Relaxed structures from a DFT study of CH3CH2CH2 adsorbed on Al-terminated θ-CuAl2(001)

They can include metastable forms and reference structures, such as a clean host or a free molecule. Learned potentials proposed many of the starting structures, and made any amorphous part.

A slab (Al64C3Cu24H7), relaxed in rev-vdW-DF2 with the first 48 atoms held:
98
Lattice="12.0884 0 0 0 12.0884 0 0 0 25" pbc="T T F"
Al 3.979 0.957 6
Al 10.023 0.957 6
Al 0.957 2.065 6
Al 7.001 2.065 6
Al 5.088 3.979 6
Al 11.132 3.979 6
Al 2.065 5.088 6
Al 8.11 5.088 6
Al 3.979 7.001 6
Al 10.023 7.001 6
Al 0.957 8.11 6
Al 7.001 8.11 6
Al 5.088 10.023 6
Al 11.132 10.023 6
Al 2.065 11.132 6
Al 8.11 11.132 6
Cu 0 0 7.218
Cu 6.044 0 7.218
Cu 3.022 3.022 7.218
Cu 9.066 3.022 7.218
Cu 0 6.044 7.218
Cu 6.044 6.044 7.218
Cu 3.022 9.066 7.218
Cu 9.066 9.066 7.218
Al 2.065 0.957 8.435
Al 8.11 0.957 8.435
Al 5.088 2.065 8.435
Al 11.132 2.065 8.435
Al 0.957 3.979 8.435
Al 7.001 3.979 8.435
Al 3.979 5.088 8.435
Al 10.023 5.088 8.435
Al 2.065 7.001 8.435
Al 8.11 7.001 8.435
Al 5.088 8.11 8.435
Al 11.132 8.11 8.435
Al 0.957 10.023 8.435
Al 7.001 10.023 8.435
Al 3.979 11.132 8.435
Al 10.023 11.132 8.435
Cu 0 0 9.653
Cu 6.044 0 9.653
Cu 3.022 3.022 9.653
Cu 9.066 3.022 9.653
Cu 0 6.044 9.653
Cu 6.044 6.044 9.653
Cu 3.022 9.066 9.653
Cu 9.066 9.066 9.653
Al 3.966 0.955 10.816
Al 10.028 0.963 10.848
Al 0.951 2.096 10.781
Al 6.996 2.072 10.81
Al 5.101 3.963 10.803
Al 11.155 3.979 10.776
Al 8.134 5.093 10.814
Al 3.942 6.963 10.789
Al 10.024 6.984 10.82
Al 0.94 8.127 10.801
Al 6.991 8.118 10.821
Al 5.098 10.01 10.816
Al 11.138 10.022 10.811
Al 8.129 11.148 10.811
Al 2.074 11.155 10.809
Al 2.029 5.051 10.897
Cu 12.08 0.033 12.13
Cu 3.002 3.046 12.145
Cu 9.083 3.012 12.126
Cu 0.026 6.03 12.141
Cu 6.068 6.041 12.118
Cu 3.017 9.088 12.115
Cu 9.064 9.056 12.127
Cu 6.04 12.085 12.123
Al 11.339 2.293 13.002
Al 8.136 0.916 13.103
Al 2.083 0.961 13.092
Al 5.105 2.09 13.102
Al 6.98 3.933 13.092
Al 3.986 5.14 13.074
Al 10.058 5.07 13.124
Al 8.188 6.926 13.084
Al 2.125 7.005 13.067
Al 5.094 8.118 13.095
Al 11.169 8.139 13.097
Al 0.918 10.019 13.095
Al 6.954 9.976 13.089
Al 3.931 11.185 13.092
Al 9.992 11.153 13.108
Al 1.156 4.174 13.579
H 1.18 1.648 15.555
C 1.288 4.481 15.575
H 0.933 5.516 15.73
H 2.35 4.473 15.884
H 11.54 3.414 16.065
C 0.485 3.512 16.453
C 1.118 2.127 16.55
H 2.145 2.188 16.945
H 0.539 1.452 17.198
H 0.382 3.926 17.473

A slab (Al64C3Cu24H7), relaxed in rev-vdW-DF2 with the first 48 atoms held:
98
Lattice="12.0884 0 0 0 12.0884 0 0 0 25" pbc="T T F"
Al 3.979 0.957 6
Al 10.023 0.957 6
Al 0.957 2.065 6
Al 7.001 2.065 6
Al 5.088 3.979 6
Al 11.132 3.979 6
Al 2.065 5.088 6
Al 8.11 5.088 6
Al 3.979 7.001 6
Al 10.023 7.001 6
Al 0.957 8.11 6
Al 7.001 8.11 6
Al 5.088 10.023 6
Al 11.132 10.023 6
Al 2.065 11.132 6
Al 8.11 11.132 6
Cu 0 0 7.218
Cu 6.044 0 7.218
Cu 3.022 3.022 7.218
Cu 9.066 3.022 7.218
Cu 0 6.044 7.218
Cu 6.044 6.044 7.218
Cu 3.022 9.066 7.218
Cu 9.066 9.066 7.218
Al 2.065 0.957 8.435
Al 8.11 0.957 8.435
Al 5.088 2.065 8.435
Al 11.132 2.065 8.435
Al 0.957 3.979 8.435
Al 7.001 3.979 8.435
Al 3.979 5.088 8.435
Al 10.023 5.088 8.435
Al 2.065 7.001 8.435
Al 8.11 7.001 8.435
Al 5.088 8.11 8.435
Al 11.132 8.11 8.435
Al 0.957 10.023 8.435
Al 7.001 10.023 8.435
Al 3.979 11.132 8.435
Al 10.023 11.132 8.435
Cu 0 0 9.653
Cu 6.044 0 9.653
Cu 3.022 3.022 9.653
Cu 9.066 3.022 9.653
Cu 0 6.044 9.653
Cu 6.044 6.044 9.653
Cu 3.022 9.066 9.653
Cu 9.066 9.066 9.653
Al 3.972 0.948 10.822
Al 10.017 0.955 10.81
Al 0.941 2.083 10.811
Al 6.996 2.091 10.811
Al 5.107 3.981 10.818
Al 11.127 3.985 10.849
Al 2.07 5.095 10.81
Al 8.115 5.115 10.78
Al 3.965 6.987 10.804
Al 9.996 6.998 10.786
Al 0.932 8.115 10.814
Al 5.12 9.99 10.79
Al 11.13 10.006 10.821
Al 2.078 11.142 10.818
Al 8.125 11.149 10.802
Al 7.032 8.082 10.891
Cu 6.047 0.029 12.117
Cu 3.035 3.019 12.126
Cu 9.079 3.044 12.126
Cu 12.065 6.033 12.13
Cu 6.062 6.074 12.139
Cu 2.997 9.062 12.117
Cu 9.039 9.055 12.144
Cu 0.004 12.08 12.124
Al 9.813 5.29 13.015
Al 2.114 0.909 13.089
Al 8.148 0.948 13.095
Al 5.167 2.149 13.085
Al 11.171 2.088 13.104
Al 0.937 3.941 13.104
Al 7.022 4.018 13.122
Al 3.958 5.12 13.098
Al 2.081 6.958 13.094
Al 11.108 8.105 13.117
Al 5.078 8.166 13.078
Al 0.887 9.959 13.087
Al 6.938 10.033 13.07
Al 3.972 11.137 13.1
Al 9.99 11.163 13.098
Al 7.924 7.205 13.548
C 7.726 7.367 15.546
H 5.805 6.388 15.778
H 7.36 8.373 15.82
H 7.179 5.289 15.859
H 8.753 7.287 15.952
C 6.835 6.295 16.174
C 6.794 6.349 17.703
H 6.416 7.323 18.048
H 6.144 5.565 18.12
H 7.802 6.215 18.125

A slab (Al64C3Cu24H7), relaxed in rev-vdW-DF2 with the first 48 atoms held:
98
Lattice="12.0884 0 0 0 12.0884 0 0 0 25" pbc="T T F"
Al 3.979 0.957 6
Al 10.023 0.957 6
Al 0.957 2.065 6
Al 7.001 2.065 6
Al 5.088 3.979 6
Al 11.132 3.979 6
Al 2.065 5.088 6
Al 8.11 5.088 6
Al 3.979 7.001 6
Al 10.023 7.001 6
Al 0.957 8.11 6
Al 7.001 8.11 6
Al 5.088 10.023 6
Al 11.132 10.023 6
Al 2.065 11.132 6
Al 8.11 11.132 6
Cu 0 0 7.218
Cu 6.044 0 7.218
Cu 3.022 3.022 7.218
Cu 9.066 3.022 7.218
Cu 0 6.044 7.218
Cu 6.044 6.044 7.218
Cu 3.022 9.066 7.218
Cu 9.066 9.066 7.218
Al 2.065 0.957 8.435
Al 8.11 0.957 8.435
Al 5.088 2.065 8.435
Al 11.132 2.065 8.435
Al 0.957 3.979 8.435
Al 7.001 3.979 8.435
Al 3.979 5.088 8.435
Al 10.023 5.088 8.435
Al 2.065 7.001 8.435
Al 8.11 7.001 8.435
Al 5.088 8.11 8.435
Al 11.132 8.11 8.435
Al 0.957 10.023 8.435
Al 7.001 10.023 8.435
Al 3.979 11.132 8.435
Al 10.023 11.132 8.435
Cu 0 0 9.653
Cu 6.044 0 9.653
Cu 3.022 3.022 9.653
Cu 9.066 3.022 9.653
Cu 0 6.044 9.653
Cu 6.044 6.044 9.653
Cu 3.022 9.066 9.653
Cu 9.066 9.066 9.653
Al 3.962 0.94 10.8
Al 10.011 0.948 10.82
Al 0.959 2.084 10.819
Al 6.967 2.1 10.787
Al 11.157 3.974 10.812
Al 2.092 5.09 10.778
Al 8.126 5.101 10.803
Al 3.975 6.973 10.772
Al 10.022 6.993 10.809
Al 6.983 8.107 10.819
Al 5.093 9.997 10.809
Al 11.148 10.007 10.81
Al 2.07 11.135 10.81
Al 8.118 11.142 10.82
Al 5.054 4.012 10.893
Al 0.961 8.104 10.851
Cu 12.085 0.013 12.126
Cu 3.052 3.042 12.142
Cu 9.091 3.026 12.119
Cu 6.031 6.015 12.149
Cu 0.033 6.057 12.13
Cu 3.004 9.042 12.127
Cu 9.056 9.071 12.125
Cu 6.041 12.06 12.115
Al 2.299 6.775 13.009
Al 2.101 0.933 13.097
Al 8.113 0.951 13.098
Al 5.148 2.054 13.064
Al 11.207 2.138 13.085
Al 7.008 3.917 13.07
Al 0.991 3.99 13.122
Al 10.025 5.121 13.099
Al 8.153 6.96 13.086
Al 5.069 8.085 13.106
Al 11.15 8.145 13.106
Al 6.928 9.945 13.085
Al 0.912 10.002 13.103
Al 3.938 11.142 13.092
Al 9.975 11.181 13.089
Al 4.197 4.885 13.594
H 5.985 6.814 15.508
C 4.335 4.513 15.58
H 4.069 3.447 15.698
H 6.497 4.349 15.783
H 3.51 5.083 16.047
C 5.643 4.816 16.317
C 5.914 6.309 16.487
H 6.856 6.496 17.023
H 5.1 6.794 17.048
H 5.634 4.34 17.315

A slab (Al64C3Cu24H7), relaxed in rev-vdW-DF2 with the first 48 atoms held:
98
Lattice="12.0884 0 0 0 12.0884 0 0 0 25" pbc="T T F"
Al 3.979 0.957 6
Al 10.023 0.957 6
Al 0.957 2.065 6
Al 7.001 2.065 6
Al 5.088 3.979 6
Al 11.132 3.979 6
Al 2.065 5.088 6
Al 8.11 5.088 6
Al 3.979 7.001 6
Al 10.023 7.001 6
Al 0.957 8.11 6
Al 7.001 8.11 6
Al 5.088 10.023 6
Al 11.132 10.023 6
Al 2.065 11.132 6
Al 8.11 11.132 6
Cu 0 0 7.218
Cu 6.044 0 7.218
Cu 3.022 3.022 7.218
Cu 9.066 3.022 7.218
Cu 0 6.044 7.218
Cu 6.044 6.044 7.218
Cu 3.022 9.066 7.218
Cu 9.066 9.066 7.218
Al 2.065 0.957 8.435
Al 8.11 0.957 8.435
Al 5.088 2.065 8.435
Al 11.132 2.065 8.435
Al 0.957 3.979 8.435
Al 7.001 3.979 8.435
Al 3.979 5.088 8.435
Al 10.023 5.088 8.435
Al 2.065 7.001 8.435
Al 8.11 7.001 8.435
Al 5.088 8.11 8.435
Al 11.132 8.11 8.435
Al 0.957 10.023 8.435
Al 7.001 10.023 8.435
Al 3.979 11.132 8.435
Al 10.023 11.132 8.435
Cu 0 0 9.653
Cu 6.044 0 9.653
Cu 3.022 3.022 9.653
Cu 9.066 3.022 9.653
Cu 0 6.044 9.653
Cu 6.044 6.044 9.653
Cu 3.022 9.066 9.653
Cu 9.066 9.066 9.653
Al 3.964 0.941 10.812
Al 10.019 0.93 10.812
Al 0.95 2.069 10.81
Al 6.993 2.075 10.823
Al 5.099 3.97 10.819
Al 11.146 3.963 10.803
Al 2.063 5.106 10.82
Al 8.142 5.119 10.789
Al 3.954 6.997 10.815
Al 0.929 8.113 10.785
Al 6.984 8.124 10.803
Al 5.09 10.017 10.81
Al 11.135 9.997 10.779
Al 2.061 11.127 10.849
Al 8.129 11.129 10.819
Al 10.054 7.029 10.892
Cu 6.058 0.005 12.126
Cu 3.025 3.033 12.125
Cu 9.068 2.992 12.118
Cu 6.018 6.05 12.118
Cu 12.06 6.06 12.144
Cu 9.079 9.035 12.137
Cu 2.994 9.079 12.131
Cu 0.014 12.068 12.125
Al 0.741 9.82 13.013
Al 2.107 0.934 13.103
Al 8.195 0.866 13.082
Al 5.136 2.116 13.09
Al 11.171 2.077 13.095
Al 0.922 3.952 13.098
Al 6.996 3.975 13.101
Al 9.962 5.075 13.073
Al 3.905 5.156 13.086
Al 8.103 6.938 13.07
Al 2.036 7.01 13.121
Al 5.098 8.154 13.096
Al 6.975 9.99 13.095
Al 10.052 11.083 13.13
Al 3.961 11.169 13.106
Al 10.938 7.913 13.554
C 10.7 7.697 15.545
H 8.562 8.036 15.691
H 10.656 6.622 15.797
H 9.526 9.496 15.87
H 11.633 8.084 15.998
C 9.496 8.424 16.146
C 9.397 8.296 17.667
H 9.322 7.239 17.964
H 8.517 8.825 18.063
H 10.292 8.714 18.153

A slab (Al64C3Cu24H7), relaxed in rev-vdW-DF2 with the first 48 atoms held:
98
Lattice="12.0884 0 0 0 12.0884 0 0 0 25" pbc="T T F"
Al 3.979 0.957 6
Al 10.023 0.957 6
Al 0.957 2.065 6
Al 7.001 2.065 6
Al 5.088 3.979 6
Al 11.132 3.979 6
Al 2.065 5.088 6
Al 8.11 5.088 6
Al 3.979 7.001 6
Al 10.023 7.001 6
Al 0.957 8.11 6
Al 7.001 8.11 6
Al 5.088 10.023 6
Al 11.132 10.023 6
Al 2.065 11.132 6
Al 8.11 11.132 6
Cu 0 0 7.218
Cu 6.044 0 7.218
Cu 3.022 3.022 7.218
Cu 9.066 3.022 7.218
Cu 0 6.044 7.218
Cu 6.044 6.044 7.218
Cu 3.022 9.066 7.218
Cu 9.066 9.066 7.218
Al 2.065 0.957 8.435
Al 8.11 0.957 8.435
Al 5.088 2.065 8.435
Al 11.132 2.065 8.435
Al 0.957 3.979 8.435
Al 7.001 3.979 8.435
Al 3.979 5.088 8.435
Al 10.023 5.088 8.435
Al 2.065 7.001 8.435
Al 8.11 7.001 8.435
Al 5.088 8.11 8.435
Al 11.132 8.11 8.435
Al 0.957 10.023 8.435
Al 7.001 10.023 8.435
Al 3.979 11.132 8.435
Al 10.023 11.132 8.435
Cu 0 0 9.653
Cu 6.044 0 9.653
Cu 3.022 3.022 9.653
Cu 9.066 3.022 9.653
Cu 0 6.044 9.653
Cu 6.044 6.044 9.653
Cu 3.022 9.066 9.653
Cu 9.066 9.066 9.653
Al 3.963 0.941 10.801
Al 9.999 0.954 10.774
Al 0.932 2.069 10.813
Al 5.121 3.942 10.789
Al 11.131 3.957 10.818
Al 2.076 5.094 10.823
Al 8.123 5.103 10.803
Al 3.968 6.987 10.815
Al 10.016 6.999 10.806
Al 0.939 8.125 10.81
Al 6.995 8.133 10.813
Al 5.103 10.022 10.818
Al 11.126 10.027 10.85
Al 2.068 11.137 10.81
Al 8.113 11.163 10.786
Al 7.031 2.032 10.89
Cu 6.063 0.025 12.145
Cu 2.993 3.018 12.118
Cu 9.037 3.009 12.146
Cu 0.009 6.031 12.124
Cu 6.049 6.065 12.117
Cu 3.029 9.064 12.123
Cu 9.078 9.097 12.131
Cu 12.069 12.073 12.125
Al 9.812 11.359 13.009
Al 2.079 0.914 13.095
Al 11.086 2.034 13.129
Al 5.071 2.115 13.074
Al 0.867 3.892 13.083
Al 6.933 3.979 13.07
Al 3.973 5.093 13.098
Al 9.991 5.128 13.082
Al 2.116 6.954 13.089
Al 8.148 6.995 13.096
Al 11.166 8.124 13.106
Al 5.138 8.165 13.09
Al 0.93 9.979 13.102
Al 6.99 10.028 13.103
Al 3.956 11.163 13.098
Al 7.896 1.175 13.572
H 9.031 3.629 15.474
C 7.692 1.15 15.58
H 7.51 0.079 15.792
H 9.838 1.265 15.945
H 6.778 1.685 15.895
C 8.897 1.651 16.387
C 8.966 3.174 16.477
H 8.064 3.579 16.962
H 9.842 3.511 17.052
H 8.865 1.237 17.411
